Relaxed structures from a DFT study of Mn on Zn's site at the I1 stacking fault on (0001) in ZnO (P63mc)

They can include metastable forms and reference structures, such as a clean host or a free molecule. Learned potentials proposed many of the starting structures, and made any amorphous part.

A guest at one site (MnO108Zn107, net moment 5 μB), relaxed in r2SCAN:
216
Lattice="9.7068 -5.6042 0 0 11.2085 0 -1.6178 0.934 23.4646" pbc="T T T"
O 4.854 -2.803 1.973
O 8.089 -2.802 1.973
O 0 0 1.974
O 3.236 0 1.972
O 6.472 -0.001 1.974
O 1.618 2.802 1.972
O 4.854 2.802 1.972
O 8.09 2.802 1.973
O 0 5.604 1.973
O 3.236 5.604 1.974
O 6.472 5.604 1.973
O 1.618 8.406 1.973
Zn 6.472 -3.736 2.601
Zn 1.619 -0.934 2.6
Zn 4.853 -0.934 2.6
Zn 8.09 -0.935 2.602
Zn 0.001 1.868 2.601
Zn 3.236 1.868 2.6
Zn 6.471 1.868 2.6
Zn 1.618 4.669 2.601
Zn 4.854 4.669 2.6
Zn 8.089 4.67 2.602
Zn 0 7.472 2.601
Zn 3.236 7.472 2.601
O 6.472 -3.736 4.578
O 1.618 -0.934 4.577
O 4.854 -0.934 4.577
O 8.09 -0.935 4.578
O 0.001 1.868 4.578
O 3.236 1.868 4.577
O 6.471 1.868 4.577
O 1.618 4.67 4.578
O 4.854 4.67 4.577
O 8.09 4.67 4.578
O 0.001 7.472 4.578
O 3.236 7.472 4.578
Zn 4.854 -2.802 5.205
Zn 8.09 -2.803 5.206
Zn 0.001 0 5.206
Zn 3.236 0 5.206
Zn 6.472 0 5.204
Zn 1.619 2.802 5.206
Zn 4.854 2.802 5.206
Zn 8.089 2.802 5.205
Zn 0.001 5.604 5.206
Zn 3.236 5.604 5.206
Zn 6.471 5.604 5.205
Zn 1.618 8.407 5.205
O 4.854 -2.802 7.181
O 8.09 -2.803 7.183
O 0 0 7.183
O 3.236 0 7.183
O 6.472 -0.001 7.181
O 1.618 2.802 7.182
O 4.853 2.801 7.183
O 8.089 2.802 7.181
O 0.001 5.604 7.183
O 3.236 5.604 7.183
O 6.471 5.603 7.181
O 1.618 8.407 7.181
Zn 1.618 -0.934 7.81
Zn 4.855 -0.935 7.809
Zn 8.089 -0.934 7.81
Zn 0.001 1.868 7.812
Zn 3.235 1.868 7.812
Zn 6.472 1.867 7.809
Zn 1.618 4.669 7.812
Zn 4.854 4.67 7.81
Zn 8.089 4.67 7.809
Zn 0.001 7.473 7.809
Zn 3.236 7.473 7.809
Zn 6.471 7.471 7.809
O 1.618 -0.934 9.787
O 4.856 -0.935 9.785
O 8.09 -0.935 9.787
O 0.002 1.869 9.789
O 3.235 1.868 9.789
O 6.473 1.866 9.785
O 1.618 4.668 9.789
O 4.853 4.67 9.787
O 8.087 4.669 9.785
O 0.001 7.474 9.786
O 3.235 7.474 9.785
O 6.47 7.47 9.786
Zn 4.854 -2.802 10.417
Zn 8.087 -2.804 10.414
Zn 3.239 -0.002 10.414
Zn 6.473 -0.001 10.419
Zn 1.618 2.802 10.423
Zn 4.856 2.8 10.414
Zn 8.09 2.802 10.417
Zn 0.001 5.607 10.413
Zn 3.236 5.607 10.414
Zn 6.471 5.603 10.419
Zn 1.618 8.407 10.419
Zn -0.002 11.207 10.414
O 4.854 -2.802 12.398
O 8.084 -2.806 12.395
O 3.242 -0.004 12.395
O 6.472 -0.001 12.401
O 1.618 2.802 12.411
O 4.86 2.799 12.395
O 8.089 2.802 12.398
O 0 5.611 12.395
O 3.236 5.611 12.395
O 6.471 5.604 12.401
O 1.618 8.407 12.401
O -0.005 11.205 12.395
Zn 8.089 -4.671 13.031
Zn 6.47 -1.868 13.03
Zn 1.618 0.921 13.016
Zn 4.855 0.933 13.031
Zn 8.088 0.935 13.03
Zn -0.011 3.742 13.016
Zn 3.247 3.742 13.016
Zn 6.474 3.736 13.03
Zn 1.618 6.539 13.031
Zn 4.855 6.54 13.03
Zn -0.001 9.338 13.03
Zn 3.237 9.338 13.03
O 8.092 -4.669 15.01
O 6.461 -1.864 15.007
O 1.618 0.876 14.989
O 4.851 0.935 15.01
O 8.08 0.941 15.007
O 6.482 3.74 15.007
O -0.05 3.765 14.988
O 3.286 3.765 14.989
O 1.618 6.534 15.01
O 4.863 6.545 15.007
O -0.001 9.328 15.007
O 3.237 9.328 15.007
Zn 4.854 -2.802 15.643
Zn 8.072 -2.8 15.639
Zn 3.243 -0.016 15.639
Zn 6.47 0.001 15.638
Mn 1.618 2.802 15.637
Zn 4.871 2.804 15.639
Zn 8.089 2.802 15.643
Zn -0.01 5.618 15.639
Zn 3.246 5.618 15.639
Zn 6.473 5.605 15.638
Zn 1.618 8.404 15.638
Zn -0.007 11.192 15.639
O 4.854 -2.802 17.62
O 8.089 -2.801 17.618
O 0.001 -0.002 17.618
O 3.235 -0.002 17.618
O 6.47 0 17.617
O 4.855 2.803 17.618
O 8.09 2.802 17.62
O -0.001 5.604 17.618
O 3.238 5.604 17.618
O 6.473 5.605 17.617
O 1.618 8.405 17.617
O 1.618 2.802 17.676
Zn 8.091 -4.67 18.246
Zn 6.471 -1.867 18.248
Zn 4.852 0.935 18.246
Zn 8.088 0.934 18.248
Zn 6.473 3.737 18.248
Zn 1.618 6.536 18.246
Zn 4.856 6.538 18.248
Zn 0.001 9.338 18.248
Zn 3.235 9.338 18.248
Zn 1.618 0.924 18.263
Zn -0.008 3.741 18.263
Zn 3.245 3.741 18.263
O 8.089 -4.671 20.224
O 3.236 -1.869 20.225
O 6.471 -1.868 20.225
O 1.618 0.928 20.238
O 4.854 0.934 20.224
O 8.089 0.934 20.225
O -0.004 3.738 20.238
O 3.241 3.739 20.238
O 6.472 3.736 20.225
O 1.618 6.538 20.224
O 4.854 6.538 20.225
O 0 9.339 20.225
Zn 4.854 -2.803 20.854
Zn 8.086 -2.804 20.858
Zn 3.239 -0.002 20.858
Zn 6.472 0 20.854
Zn 1.618 2.802 20.851
Zn 4.857 2.8 20.858
Zn 8.089 2.802 20.854
Zn 0 5.608 20.858
Zn 3.236 5.608 20.858
Zn 6.472 5.604 20.854
Zn 1.618 8.406 20.854
Zn -0.003 11.206 20.858
O 4.854 -2.802 22.831
O 8.088 -2.803 22.834
O 3.237 -0.001 22.835
O 6.472 0 22.831
O 1.618 2.802 22.831
O 4.855 2.801 22.835
O 8.09 2.802 22.831
O 0 5.606 22.835
O 3.236 5.606 22.835
O 6.472 5.604 22.831
O 1.618 8.406 22.831
O -0.001 11.207 22.835
Zn 3.236 -1.869 23.461
Zn 6.471 -1.868 23.461
Zn -1.618 0.933 23.462
Zn 1.618 0.934 23.458
Zn 4.855 0.933 23.462
Zn 0.001 3.736 23.459
Zn 3.236 3.736 23.458
Zn 6.473 3.736 23.461
Zn -1.618 6.538 23.461
Zn 1.618 6.539 23.462
Zn 4.855 6.538 23.461
Zn 0.001 9.339 23.461

A guest at one site (MnO108Zn107, net moment 5 μB), relaxed in r2SCAN:
216
Lattice="9.7068 -5.6042 0 0 11.2085 0 -1.6178 0.934 23.4646" pbc="T T T"
O 4.854 -2.803 1.971
O 8.09 -2.801 1.971
O 0 0 2.03
O 3.236 -0.002 1.972
O 6.471 0 1.974
O 1.616 2.803 1.972
O 4.852 2.801 1.971
O 8.087 2.802 1.972
O 0 5.605 1.971
O 3.235 5.604 1.974
O 6.47 5.602 1.971
O 1.619 8.406 1.972
Zn 6.472 -3.737 2.6
Zn 1.626 -0.939 2.617
Zn 4.854 -0.936 2.602
Zn 8.089 -0.933 2.602
Zn 0 1.878 2.617
Zn 3.234 1.867 2.6
Zn 6.469 1.868 2.602
Zn 1.617 4.672 2.602
Zn 4.852 4.668 2.602
Zn 8.08 4.665 2.617
Zn 0 7.474 2.6
Zn 3.237 7.472 2.602
O 6.471 -3.736 4.578
O 1.622 -0.937 4.592
O 4.854 -0.934 4.579
O 8.089 -0.934 4.579
O 0 1.873 4.592
O 3.235 1.868 4.578
O 6.471 1.868 4.579
O 1.618 4.671 4.579
O 4.853 4.67 4.579
O 8.084 4.667 4.592
O 0 7.472 4.578
O 3.236 7.472 4.579
Zn 4.853 -2.802 5.208
Zn 8.086 -2.8 5.212
Zn 0 0 5.205
Zn 3.239 0.002 5.212
Zn 6.471 0 5.208
Zn 1.621 2.804 5.212
Zn 4.853 2.802 5.208
Zn 8.089 2.798 5.212
Zn 0 5.604 5.208
Zn 3.235 5.604 5.208
Zn 6.468 5.606 5.212
Zn 1.618 8.402 5.212
O 4.853 -2.802 7.185
O 8.087 -2.802 7.188
O 0 0 7.185
O 3.237 0 7.188
O 6.471 0 7.185
O 1.619 2.803 7.188
O 4.853 2.802 7.185
O 8.089 2.8 7.188
O 0 5.604 7.185
O 3.235 5.604 7.185
O 6.469 5.605 7.188
O 1.618 8.404 7.188
Zn 6.47 -3.736 7.816
Zn 1.617 -0.934 7.812
Zn 4.854 -0.935 7.815
Zn 8.089 -0.933 7.815
Zn 0 1.868 7.813
Zn 3.236 1.868 7.816
Zn 6.47 1.867 7.815
Zn 1.618 4.671 7.815
Zn 4.852 4.669 7.815
Zn 8.089 4.67 7.813
Zn 0 7.471 7.816
Zn 3.236 7.472 7.815
O 6.471 -3.736 9.792
O 1.617 -0.934 9.79
O 4.853 -0.935 9.791
O 8.089 -0.934 9.791
O 0 1.868 9.79
O 3.236 1.868 9.792
O 6.471 1.868 9.791
O 1.618 4.67 9.791
O 4.853 4.67 9.791
O 8.089 4.67 9.79
O 0 7.472 9.792
O 3.236 7.472 9.791
Zn 4.853 -2.802 10.422
Zn 8.089 -2.802 10.421
Zn 0 0 10.42
Zn 3.235 0 10.42
Zn 6.471 0 10.421
Zn 1.617 2.802 10.42
Zn 4.854 2.802 10.421
Zn 8.089 2.802 10.42
Zn 0 5.604 10.421
Zn 3.236 5.604 10.421
Zn 6.471 5.604 10.421
Zn 1.618 8.407 10.42
O 4.853 -2.803 12.404
O 8.089 -2.803 12.403
O -0.001 0 12.402
O 3.235 0 12.402
O 6.471 -0.001 12.403
O 1.617 2.802 12.403
O 4.854 2.802 12.403
O 8.089 2.802 12.403
O 0 5.603 12.403
O 3.236 5.604 12.403
O 6.471 5.604 12.403
O 1.617 8.406 12.402
Zn 8.089 -4.671 13.032
Zn 3.235 -1.868 13.03
Zn 6.472 -1.869 13.032
Zn 1.617 0.933 13.031
Zn 4.853 0.934 13.031
Zn 8.089 0.934 13.03
Zn -0.001 3.736 13.032
Zn 3.235 3.736 13.03
Zn 6.471 3.736 13.032
Zn 1.618 6.538 13.031
Zn 4.854 6.538 13.032
Zn 0 9.341 13.031
O 8.089 -4.671 15.01
O 3.235 -1.868 15.006
O 6.472 -1.869 15.009
O 1.617 0.933 15.008
O 4.853 0.934 15.007
O 8.089 0.934 15.006
O -0.001 3.736 15.009
O 3.235 3.736 15.006
O 6.471 3.737 15.009
O 1.617 6.538 15.007
O 4.854 6.537 15.009
O 0 9.341 15.008
Zn 4.852 -2.802 15.634
Zn 8.089 -2.803 15.639
Zn -0.001 0 15.639
Zn 3.236 -0.001 15.635
Zn 6.471 0 15.635
Zn 1.618 2.802 15.634
Zn 4.852 2.802 15.635
Zn 8.089 2.801 15.634
Zn -0.001 5.605 15.635
Zn 3.235 5.603 15.635
Zn 6.471 5.604 15.639
Zn 1.618 8.406 15.635
O 4.852 -2.802 17.611
O 8.089 -2.803 17.617
O -0.001 0 17.617
O 3.236 -0.001 17.612
O 6.471 0.001 17.612
O 1.619 2.803 17.611
O 4.852 2.801 17.612
O 8.089 2.8 17.611
O -0.001 5.605 17.612
O 3.234 5.603 17.612
O 6.472 5.604 17.617
O 1.619 8.406 17.612
Zn 8.089 -4.671 18.248
Zn 3.235 -1.868 18.243
Zn 6.468 -1.867 18.238
Zn 1.62 0.935 18.238
Zn 4.853 0.934 18.241
Zn 8.089 0.934 18.243
Zn 0.002 3.738 18.238
Zn 3.235 3.736 18.243
Zn 6.471 3.733 18.238
Zn 1.618 6.538 18.241
Zn 4.85 6.539 18.238
Zn 0 9.337 18.238
O 8.089 -4.671 20.23
O 3.234 -1.868 20.22
O 6.465 -1.865 20.214
O 1.623 0.937 20.214
O 4.853 0.934 20.217
O 8.089 0.933 20.22
O 0.006 3.739 20.214
O 3.236 3.736 20.22
O 6.471 3.729 20.214
O 1.617 6.538 20.217
O 4.847 6.541 20.214
O 0 9.333 20.214
Zn 4.852 -2.802 20.849
Zn 8.089 -2.79 20.834
Zn 0.011 -0.007 20.834
Zn 3.237 0 20.849
Zn 6.47 0.001 20.849
Zn 1.618 2.802 20.849
Zn 4.852 2.8 20.849
Zn 8.089 2.801 20.849
Zn 0.001 5.605 20.849
Zn 3.233 5.604 20.849
Zn 6.46 5.597 20.835
Zn 1.618 8.404 20.849
O 4.856 -2.804 22.828
O 8.089 -2.745 22.807
O 0.05 -0.029 22.807
O 3.246 -0.005 22.826
O 6.469 0.011 22.826
O 1.615 2.8 22.828
O 4.844 2.795 22.826
O 8.089 2.805 22.828
O 0.001 5.616 22.826
O 3.224 5.599 22.826
O 6.421 5.575 22.807
O 1.627 8.399 22.826
Zn 3.237 -1.869 23.457
Zn 6.464 -1.853 23.457
Mn -1.618 0.934 23.455
Zn 1.634 0.932 23.457
Zn 4.853 0.934 23.461
Zn 3.233 3.735 23.457
Zn 6.461 3.722 23.457
Zn 0.006 3.752 23.457
Zn -1.618 6.54 23.457
Zn 1.618 6.538 23.461
Zn 4.836 6.536 23.457
Zn 0.01 9.327 23.457
